Relaxed structures from a DFT study of Ti on Al's site at the antiphase boundary on (110) in RhAl (Pm-3m)

They can include metastable forms and reference structures, such as a clean host or a free molecule. Learned potentials proposed many of the starting structures, and made any amorphous part.

A guest at one site (Al65Rh66Ti), relaxed in r2SCAN:
132
Lattice="0 8.4251 0 -8.9361 0 0 -1.4894 0.828 23.3657" pbc="T T T"
Rh -8.933 1.667 0.917
Rh -5.955 1.666 0.918
Rh -2.975 1.666 0.918
Al -7.444 3.772 0.922
Al -4.465 3.772 0.922
Al -1.486 3.772 0.922
Rh -8.933 5.879 0.918
Rh -5.954 5.879 0.918
Rh -2.975 5.879 0.918
Al -7.444 7.985 0.921
Al -4.465 7.985 0.921
Al -1.486 7.985 0.921
Al -7.445 1.664 3.031
Al -4.465 1.664 3.029
Al -1.486 1.664 3.031
Rh -8.933 3.771 3.017
Rh -5.955 3.77 3.016
Rh -2.976 3.77 3.016
Al -7.444 5.876 3.031
Al -4.465 5.875 3.03
Al -1.486 5.876 3.031
Rh -8.933 7.984 3.016
Rh -5.955 7.983 3.015
Rh -2.975 7.983 3.015
Rh -8.934 1.662 5.114
Rh -5.954 1.66 5.111
Rh -2.978 1.66 5.111
Al -7.445 3.765 5.139
Al -4.466 3.764 5.138
Al -1.486 3.765 5.139
Rh -8.934 5.874 5.115
Rh -5.955 5.872 5.111
Rh -2.976 5.872 5.111
Al -7.444 7.978 5.138
Al -4.466 7.977 5.133
Al -1.487 7.978 5.138
Rh -8.934 3.748 7.2
Rh -5.956 3.753 7.195
Rh -2.976 3.753 7.195
Rh -8.934 7.974 7.195
Rh -5.952 7.964 7.191
Rh -2.979 7.964 7.192
Al -7.439 1.646 7.264
Al -4.465 1.646 7.27
Al -1.491 1.646 7.265
Al -7.444 5.856 7.268
Al -4.465 5.857 7.264
Al -1.485 5.856 7.268
Rh -8.931 1.562 9.324
Rh -5.957 1.577 9.302
Rh -2.97 1.575 9.303
Rh -8.932 5.79 9.303
Rh -5.946 5.782 9.302
Rh -2.982 5.782 9.302
Al -7.414 7.892 9.349
Al -7.441 3.703 9.379
Al -4.466 3.688 9.384
Al -1.491 3.704 9.378
Al -4.467 7.909 9.379
Al -1.517 7.891 9.35
Ti -8.936 0.431 11.571
Al -5.948 0.46 11.604
Al -2.983 0.459 11.605
Al -8.932 4.67 11.607
Al -5.93 4.669 11.605
Al -2.998 4.668 11.605
Rh -7.443 2.584 11.693
Rh -4.466 2.577 11.697
Rh -1.488 2.584 11.692
Rh -7.449 6.789 11.691
Rh -4.467 6.802 11.694
Rh -1.485 6.788 11.694
Al -8.933 2.516 13.734
Al -5.948 2.516 13.732
Al -2.982 2.516 13.732
Al -8.933 6.723 13.74
Al -5.952 6.726 13.73
Al -2.978 6.726 13.731
Rh -7.439 4.621 13.79
Rh -4.464 4.62 13.799
Rh -1.489 4.62 13.791
Rh -7.437 8.836 13.797
Rh -4.464 8.83 13.805
Rh -1.493 8.836 13.799
Rh -7.441 2.502 15.883
Rh -4.464 2.503 15.887
Rh -1.487 2.502 15.884
Al -8.933 4.609 15.853
Al -5.956 4.61 15.857
Al -2.973 4.609 15.857
Rh -7.442 6.716 15.885
Rh -4.464 6.712 15.886
Rh -1.487 6.716 15.886
Al -8.933 8.823 15.854
Al -5.949 8.822 15.865
Al -2.981 8.822 15.866
Al -8.933 2.5 17.965
Al -5.955 2.5 17.968
Al -2.975 2.5 17.968
Rh -7.444 4.605 17.98
Rh -4.465 4.605 17.98
Rh -1.486 4.605 17.98
Al -8.933 6.711 17.966
Al -5.954 6.711 17.968
Al -2.976 6.711 17.968
Rh -7.444 8.818 17.979
Rh -4.465 8.817 17.984
Rh -1.485 8.817 17.981
Rh -7.444 2.497 20.078
Rh -4.465 2.497 20.079
Rh -1.486 2.497 20.079
Al -8.933 4.603 20.074
Al -5.954 4.603 20.075
Al -2.976 4.603 20.075
Rh -7.444 6.709 20.078
Rh -4.465 6.709 20.08
Rh -1.486 6.709 20.078
Al -8.933 8.816 20.076
Al -5.955 8.816 20.076
Al -2.975 8.816 20.076
Al -8.933 2.496 22.181
Al -5.955 2.496 22.182
Al -2.975 2.496 22.181
Rh -7.444 4.602 22.181
Rh -4.465 4.602 22.182
Rh -1.486 4.602 22.181
Al -8.933 6.708 22.181
Al -5.955 6.708 22.182
Al -2.975 6.708 22.182
Rh -7.444 8.814 22.181
Rh -4.465 8.814 22.181
Rh -1.486 8.814 22.181

A guest at one site (Al65Rh66Ti), relaxed in r2SCAN:
132
Lattice="0 8.4251 0 -8.9361 0 0 -1.4894 0.828 23.3657" pbc="T T T"
Rh -8.933 1.666 0.919
Rh -5.954 1.666 0.919
Rh -2.976 1.666 0.919
Al -7.444 3.772 0.923
Al -4.466 3.772 0.923
Al -1.486 3.772 0.923
Rh -8.933 5.879 0.919
Rh -5.955 5.879 0.919
Rh -2.976 5.879 0.919
Al -7.444 7.985 0.923
Al -4.466 7.984 0.923
Al -1.486 7.985 0.923
Al -7.444 1.664 3.031
Al -4.466 1.664 3.032
Al -1.486 1.664 3.031
Rh -8.934 3.772 3.017
Rh -5.955 3.771 3.016
Rh -2.976 3.771 3.016
Al -7.444 5.877 3.032
Al -4.466 5.877 3.031
Al -1.487 5.877 3.032
Rh -8.934 7.984 3.017
Rh -5.955 7.984 3.017
Rh -2.976 7.984 3.016
Rh -8.934 1.662 5.112
Rh -5.956 1.662 5.112
Rh -2.976 1.662 5.111
Al -7.444 3.767 5.139
Al -4.466 3.768 5.138
Al -1.487 3.767 5.139
Rh -8.934 5.875 5.113
Rh -5.956 5.875 5.111
Rh -2.977 5.875 5.111
Al -7.444 7.979 5.14
Al -4.466 7.979 5.139
Al -1.487 7.979 5.14
Rh -8.934 3.756 7.195
Rh -5.955 3.758 7.193
Rh -2.977 3.757 7.193
Rh -8.934 7.97 7.197
Rh -5.955 7.968 7.194
Rh -2.977 7.967 7.194
Al -7.443 1.649 7.27
Al -1.487 1.649 7.269
Al -4.466 1.65 7.259
Al -7.444 5.862 7.267
Al -4.465 5.861 7.266
Al -1.486 5.862 7.267
Rh -8.933 1.579 9.301
Rh -5.945 1.577 9.293
Rh -2.981 1.577 9.292
Rh -8.931 5.79 9.303
Rh -5.953 5.79 9.299
Rh -2.975 5.789 9.299
Al -7.442 3.701 9.37
Al -4.467 3.697 9.38
Al -1.489 3.701 9.371
Al -7.442 7.913 9.379
Al -4.466 7.91 9.379
Al -1.491 7.913 9.379
Al -8.933 0.444 11.592
Al -5.945 0.456 11.596
Al -2.983 0.456 11.596
Al -8.932 4.677 11.595
Al -5.949 4.675 11.599
Al -2.98 4.674 11.6
Rh -7.434 2.576 11.677
Rh -4.468 2.584 11.692
Rh -1.498 2.576 11.679
Rh -7.44 6.795 11.693
Rh -4.466 6.794 11.689
Rh -1.494 6.795 11.694
Ti -8.932 2.519 13.698
Al -5.945 2.509 13.732
Al -2.985 2.508 13.731
Al -8.933 6.723 13.723
Al -5.938 6.724 13.725
Al -2.992 6.724 13.726
Rh -7.435 4.625 13.79
Rh -4.464 4.616 13.799
Rh -1.494 4.624 13.791
Rh -7.439 8.822 13.788
Rh -4.464 8.827 13.799
Rh -1.489 8.822 13.789
Rh -7.43 2.498 15.894
Rh -4.464 2.497 15.892
Rh -1.498 2.498 15.896
Al -8.933 4.605 15.862
Al -5.952 4.606 15.86
Al -2.976 4.606 15.86
Rh -7.441 6.71 15.88
Rh -4.464 6.71 15.886
Rh -1.487 6.71 15.881
Al -8.933 8.818 15.859
Al -5.954 8.817 15.858
Al -2.975 8.817 15.859
Al -8.932 2.496 17.967
Al -5.949 2.496 17.979
Al -2.98 2.496 17.979
Rh -7.443 4.602 17.984
Rh -4.465 4.603 17.983
Rh -1.487 4.602 17.985
Al -8.933 6.709 17.966
Al -5.957 6.709 17.969
Al -2.973 6.709 17.969
Rh -7.443 8.813 17.983
Rh -4.465 8.812 17.982
Rh -1.487 8.814 17.984
Rh -7.445 2.494 20.081
Rh -4.465 2.494 20.084
Rh -1.485 2.495 20.082
Al -8.933 4.602 20.078
Al -5.955 4.602 20.078
Al -2.976 4.602 20.079
Rh -7.444 6.707 20.081
Rh -4.465 6.707 20.08
Rh -1.486 6.707 20.081
Al -8.933 8.813 20.077
Al -5.955 8.813 20.078
Al -2.976 8.813 20.078
Al -8.933 2.494 22.185
Al -5.956 2.494 22.184
Al -2.975 2.494 22.185
Rh -7.444 4.601 22.183
Rh -4.465 4.601 22.184
Rh -1.486 4.601 22.183
Al -8.933 6.707 22.183
Al -5.954 6.707 22.183
Al -2.976 6.707 22.183
Rh -7.444 8.813 22.183
Rh -4.465 8.813 22.184
Rh -1.486 8.813 22.183

A guest at one site (Al65Rh66Ti), relaxed in r2SCAN:
132
Lattice="0 8.4251 0 -8.9361 0 0 -1.4894 0.828 23.3657" pbc="T T T"
Rh -8.933 1.666 0.921
Rh -5.955 1.666 0.92
Rh -2.976 1.666 0.922
Al -7.444 3.772 0.925
Al -4.466 3.772 0.925
Al -1.487 3.772 0.925
Rh -8.933 5.878 0.921
Rh -5.955 5.878 0.921
Rh -2.976 5.878 0.922
Al -7.444 7.985 0.927
Al -4.466 7.984 0.926
Al -1.486 7.984 0.926
Al -7.444 1.664 3.033
Al -4.466 1.664 3.033
Al -1.487 1.664 3.033
Rh -8.934 3.772 3.018
Rh -5.955 3.771 3.018
Rh -2.976 3.771 3.019
Al -7.444 5.877 3.034
Al -4.466 5.877 3.034
Al -1.487 5.877 3.034
Rh -8.934 7.984 3.018
Rh -5.955 7.984 3.018
Rh -2.976 7.984 3.019
Rh -8.934 1.663 5.113
Rh -5.956 1.662 5.113
Rh -2.977 1.662 5.113
Al -7.445 3.767 5.142
Al -4.467 3.767 5.142
Al -1.487 3.767 5.142
Rh -8.935 5.875 5.113
Rh -5.956 5.875 5.114
Rh -2.977 5.875 5.113
Al -7.444 7.979 5.141
Al -4.466 7.979 5.141
Al -1.487 7.979 5.141
Rh -8.934 3.757 7.198
Rh -5.956 3.756 7.197
Rh -2.977 3.756 7.196
Rh -8.934 7.969 7.195
Rh -5.956 7.969 7.197
Rh -2.977 7.969 7.196
Al -7.444 1.65 7.267
Al -4.466 1.649 7.266
Al -1.486 1.65 7.266
Al -7.444 5.861 7.269
Al -4.466 5.861 7.267
Al -1.486 5.861 7.268
Rh -8.932 1.577 9.297
Rh -5.952 1.577 9.297
Rh -2.975 1.577 9.296
Rh -8.933 5.79 9.303
Rh -5.953 5.788 9.3
Rh -2.975 5.788 9.3
Al -7.445 3.699 9.382
Al -4.467 3.699 9.38
Al -1.487 3.698 9.382
Al -7.445 7.911 9.379
Al -4.466 7.908 9.377
Al -1.487 7.911 9.379
Al -8.932 0.463 11.595
Al -5.944 0.462 11.586
Al -2.984 0.463 11.586
Al -8.932 4.674 11.602
Al -5.954 4.675 11.601
Al -2.974 4.675 11.601
Rh -7.443 2.584 11.686
Rh -4.466 2.585 11.686
Rh -1.488 2.584 11.687
Rh -7.442 6.801 11.685
Rh -4.466 6.797 11.689
Rh -1.49 6.801 11.686
Al -8.933 2.518 13.712
Al -5.951 2.512 13.716
Al -2.979 2.512 13.716
Al -8.933 6.713 13.71
Al -5.95 6.72 13.717
Al -2.98 6.72 13.718
Rh -7.439 4.616 13.796
Rh -4.464 4.616 13.792
Rh -1.489 4.616 13.796
Rh -7.433 8.825 13.783
Rh -4.464 8.828 13.791
Rh -1.494 8.825 13.785
Ti -8.931 8.82 15.839
Rh -7.435 2.505 15.878
Rh -4.464 2.499 15.882
Rh -1.493 2.504 15.879
Al -8.933 4.605 15.853
Al -5.939 4.605 15.853
Al -2.989 4.605 15.853
Rh -7.437 6.703 15.877
Rh -4.464 6.708 15.883
Rh -1.492 6.703 15.879
Al -5.943 8.818 15.855
Al -2.985 8.817 15.856
Al -8.932 2.5 17.973
Al -5.952 2.496 17.97
Al -2.976 2.496 17.97
Rh -7.44 4.601 17.978
Rh -4.464 4.601 17.982
Rh -1.489 4.601 17.979
Al -8.933 6.703 17.973
Al -5.953 6.708 17.97
Al -2.976 6.707 17.97
Rh -7.434 8.813 17.989
Rh -4.464 8.813 17.987
Rh -1.494 8.813 17.99
Rh -7.442 2.494 20.083
Rh -4.465 2.496 20.082
Rh -1.488 2.493 20.084
Al -8.933 4.601 20.077
Al -5.957 4.601 20.079
Al -2.973 4.601 20.08
Rh -7.442 6.707 20.083
Rh -4.465 6.704 20.082
Rh -1.488 6.707 20.084
Al -8.933 8.813 20.08
Al -5.949 8.813 20.09
Al -2.981 8.813 20.089
Al -8.933 2.495 22.185
Al -5.955 2.495 22.186
Al -2.976 2.495 22.186
Rh -7.444 4.6 22.184
Rh -4.465 4.6 22.184
Rh -1.486 4.6 22.185
Al -8.933 6.706 22.185
Al -5.955 6.706 22.186
Al -2.976 6.705 22.186
Rh -7.444 8.813 22.185
Rh -4.465 8.813 22.187
Rh -1.486 8.813 22.186

A guest at one site (Al65Rh66Ti), relaxed in r2SCAN:
132
Lattice="0 8.4251 0 -8.9361 0 0 -1.4894 0.828 23.3657" pbc="T T T"
Rh -8.935 1.665 0.925
Rh -5.953 1.666 0.925
Rh -2.976 1.668 0.923
Al -7.444 3.772 0.927
Al -4.468 3.772 0.929
Al -1.484 3.772 0.929
Rh -8.935 5.879 0.925
Rh -5.953 5.879 0.925
Rh -2.976 5.877 0.923
Al -7.443 7.984 0.931
Al -4.46 7.984 0.939
Al -1.492 7.985 0.939
Al -7.444 1.665 3.037
Al -4.466 1.666 3.039
Al -1.487 1.666 3.039
Rh -8.934 3.772 3.022
Rh -5.955 3.772 3.022
Rh -2.976 3.772 3.021
Al -7.444 5.877 3.038
Al -4.466 5.876 3.039
Al -1.487 5.876 3.039
Rh -8.933 7.984 3.024
Rh -5.955 7.984 3.023
Rh -2.976 7.984 3.025
Rh -8.934 1.663 5.117
Rh -5.956 1.663 5.117
Rh -2.977 1.663 5.118
Al -7.444 3.767 5.146
Al -4.466 3.767 5.146
Al -1.488 3.767 5.146
Rh -8.934 5.875 5.117
Rh -5.956 5.875 5.117
Rh -2.977 5.875 5.118
Al -7.444 7.98 5.148
Al -4.467 7.98 5.147
Al -1.486 7.98 5.148
Rh -8.935 3.756 7.2
Rh -5.956 3.757 7.2
Rh -2.977 3.757 7.201
Rh -8.934 7.969 7.201
Rh -5.955 7.969 7.201
Rh -2.976 7.969 7.201
Al -7.443 1.649 7.272
Al -4.466 1.65 7.272
Al -1.486 1.649 7.272
Al -7.443 5.862 7.272
Al -4.466 5.862 7.273
Al -1.486 5.862 7.272
Rh -8.932 1.576 9.303
Rh -5.954 1.577 9.303
Rh -2.975 1.576 9.303
Rh -8.932 5.788 9.302
Rh -5.953 5.789 9.303
Rh -2.974 5.789 9.303
Al -7.444 3.699 9.385
Al -4.466 3.699 9.385
Al -1.487 3.699 9.386
Al -7.444 7.911 9.385
Al -4.466 7.912 9.385
Al -1.487 7.911 9.386
Al -8.933 0.461 11.602
Al -5.954 0.462 11.602
Al -2.974 0.461 11.602
Al -8.932 4.674 11.605
Al -5.953 4.674 11.604
Al -2.975 4.674 11.605
Rh -7.446 2.584 11.688
Rh -4.466 2.585 11.687
Rh -1.488 2.585 11.688
Rh -7.444 6.796 11.688
Rh -4.466 6.797 11.686
Rh -1.488 6.796 11.688
Al -8.934 2.511 13.719
Al -5.954 2.512 13.717
Al -2.976 2.512 13.717
Al -8.933 6.722 13.718
Al -5.954 6.722 13.717
Al -2.976 6.722 13.717
Rh -7.442 4.616 13.791
Rh -4.464 4.616 13.792
Rh -1.485 4.616 13.791
Rh -7.444 8.829 13.789
Rh -4.464 8.829 13.786
Rh -1.485 8.829 13.79
Al -8.932 4.605 15.846
Al -5.956 4.605 15.845
Al -2.973 4.605 15.845
Al -8.933 8.818 15.843
Al -5.947 8.818 15.834
Al -2.981 8.818 15.834
Rh -7.441 2.497 15.874
Rh -4.464 2.499 15.876
Rh -1.487 2.497 15.875
Rh -7.441 6.711 15.874
Rh -4.464 6.709 15.876
Rh -1.487 6.71 15.874
Al -8.933 2.504 17.95
Al -5.952 2.496 17.955
Al -2.977 2.496 17.956
Rh -7.44 4.601 17.974
Rh -4.465 4.601 17.972
Rh -1.491 4.601 17.976
Al -8.933 6.699 17.95
Al -5.952 6.707 17.956
Al -2.977 6.707 17.956
Rh -7.436 8.813 17.964
Rh -4.465 8.813 17.97
Rh -1.494 8.813 17.966
Rh -7.436 2.501 20.075
Rh -4.465 2.497 20.077
Rh -1.494 2.501 20.077
Al -8.933 4.6 20.073
Al -5.943 4.6 20.073
Al -2.987 4.6 20.073
Rh -7.437 6.698 20.075
Rh -4.465 6.703 20.077
Rh -1.494 6.699 20.077
Ti -8.933 8.813 20.07
Al -5.944 8.813 20.073
Al -2.986 8.813 20.074
Al -8.933 2.501 22.192
Al -5.953 2.494 22.187
Al -2.977 2.494 22.187
Rh -7.439 4.6 22.182
Rh -4.465 4.6 22.186
Rh -1.49 4.6 22.183
Al -8.933 6.699 22.192
Al -5.953 6.706 22.187
Al -2.977 6.706 22.187
Rh -7.437 8.812 22.191
Rh -4.464 8.813 22.189
Rh -1.493 8.812 22.192

A guest at one site (Al65Rh66Ti), relaxed in r2SCAN:
132
Lattice="0 8.4251 0 -8.9361 0 0 -1.4894 0.828 23.3657" pbc="T T T"
Rh -8.94 1.666 0.93
Rh -5.947 1.666 0.929
Rh -2.975 1.666 0.926
Al -7.444 3.78 0.934
Al -4.464 3.772 0.928
Al -1.488 3.773 0.929
Rh -8.937 5.879 0.921
Rh -5.95 5.878 0.92
Rh -2.975 5.879 0.924
Al -7.444 7.976 0.934
Al -4.464 7.984 0.928
Al -1.488 7.984 0.929
Al -7.444 1.665 3.041
Al -4.46 1.664 3.049
Al -1.492 1.664 3.05
Rh -8.935 3.771 3.024
Rh -5.953 3.771 3.024
Rh -2.976 3.773 3.022
Al -7.444 5.877 3.038
Al -4.468 5.877 3.039
Al -1.484 5.877 3.04
Rh -8.935 7.985 3.025
Rh -5.953 7.984 3.024
Rh -2.976 7.982 3.022
Rh -8.933 1.662 5.121
Rh -5.956 1.662 5.12
Rh -2.976 1.663 5.122
Al -7.444 3.768 5.148
Al -4.466 3.768 5.149
Al -1.487 3.768 5.149
Rh -8.934 5.875 5.119
Rh -5.956 5.875 5.118
Rh -2.977 5.875 5.117
Al -7.444 7.979 5.148
Al -4.466 7.978 5.149
Al -1.487 7.978 5.149
Rh -8.934 3.756 7.202
Rh -5.956 3.757 7.202
Rh -2.976 3.756 7.203
Rh -8.934 7.969 7.203
Rh -5.956 7.969 7.202
Rh -2.977 7.969 7.203
Al -7.443 1.649 7.276
Al -4.466 1.649 7.275
Al -1.486 1.649 7.276
Al -7.443 5.862 7.274
Al -4.465 5.862 7.274
Al -1.487 5.862 7.273
Rh -8.931 1.576 9.306
Rh -5.952 1.576 9.305
Rh -2.975 1.575 9.305
Rh -8.933 5.788 9.304
Rh -5.953 5.789 9.305
Rh -2.974 5.788 9.305
Al -7.444 3.699 9.387
Al -4.466 3.699 9.388
Al -1.487 3.698 9.388
Al -7.444 7.911 9.388
Al -4.467 7.911 9.388
Al -1.487 7.911 9.388
Al -8.933 0.461 11.607
Al -5.954 0.462 11.606
Al -2.975 0.461 11.607
Al -8.933 4.674 11.606
Al -5.954 4.674 11.606
Al -2.974 4.674 11.607
Rh -7.446 2.584 11.689
Rh -4.466 2.585 11.689
Rh -1.488 2.584 11.69
Rh -7.444 6.797 11.691
Rh -4.467 6.797 11.689
Rh -1.488 6.796 11.69
Al -8.934 2.511 13.718
Al -5.955 2.511 13.719
Al -2.975 2.511 13.719
Al -8.933 6.723 13.721
Al -5.954 6.723 13.721
Al -2.976 6.723 13.72
Rh -7.443 4.616 13.792
Rh -4.464 4.616 13.791
Rh -1.485 4.616 13.792
Rh -7.443 8.829 13.792
Rh -4.464 8.829 13.791
Rh -1.485 8.828 13.793
Al -8.933 4.606 15.847
Al -5.954 4.607 15.845
Al -2.975 4.607 15.846
Al -8.933 8.817 15.847
Al -5.954 8.817 15.845
Al -2.975 8.817 15.845
Rh -7.444 2.498 15.874
Rh -4.465 2.497 15.872
Rh -1.485 2.498 15.875
Rh -7.443 6.71 15.876
Rh -4.464 6.71 15.877
Rh -1.485 6.71 15.876
Al -5.948 2.495 17.945
Al -2.981 2.496 17.945
Al -8.933 2.495 17.954
Rh -7.442 4.6 17.97
Rh -4.465 4.603 17.972
Rh -1.488 4.6 17.971
Al -8.933 6.708 17.957
Al -5.956 6.708 17.955
Al -2.973 6.708 17.955
Rh -7.442 8.814 17.97
Rh -4.465 8.812 17.973
Rh -1.488 8.814 17.971
Rh -7.437 2.494 20.064
Rh -4.466 2.494 20.069
Rh -1.494 2.494 20.066
Al -8.933 4.609 20.06
Al -5.953 4.601 20.066
Al -2.977 4.601 20.066
Rh -7.44 6.706 20.073
Rh -4.466 6.706 20.071
Rh -1.491 6.706 20.075
Al -8.933 8.805 20.061
Al -5.953 8.812 20.066
Al -2.977 8.812 20.066
Ti -8.933 2.494 22.18
Al -5.944 2.494 22.18
Al -2.986 2.494 22.18
Rh -7.436 4.608 22.179
Rh -4.465 4.603 22.18
Rh -1.494 4.608 22.181
Al -8.933 6.706 22.18
Al -5.943 6.707 22.18
Al -2.987 6.706 22.18
Rh -7.437 8.805 22.179
Rh -4.465 8.81 22.18
Rh -1.494 8.805 22.181
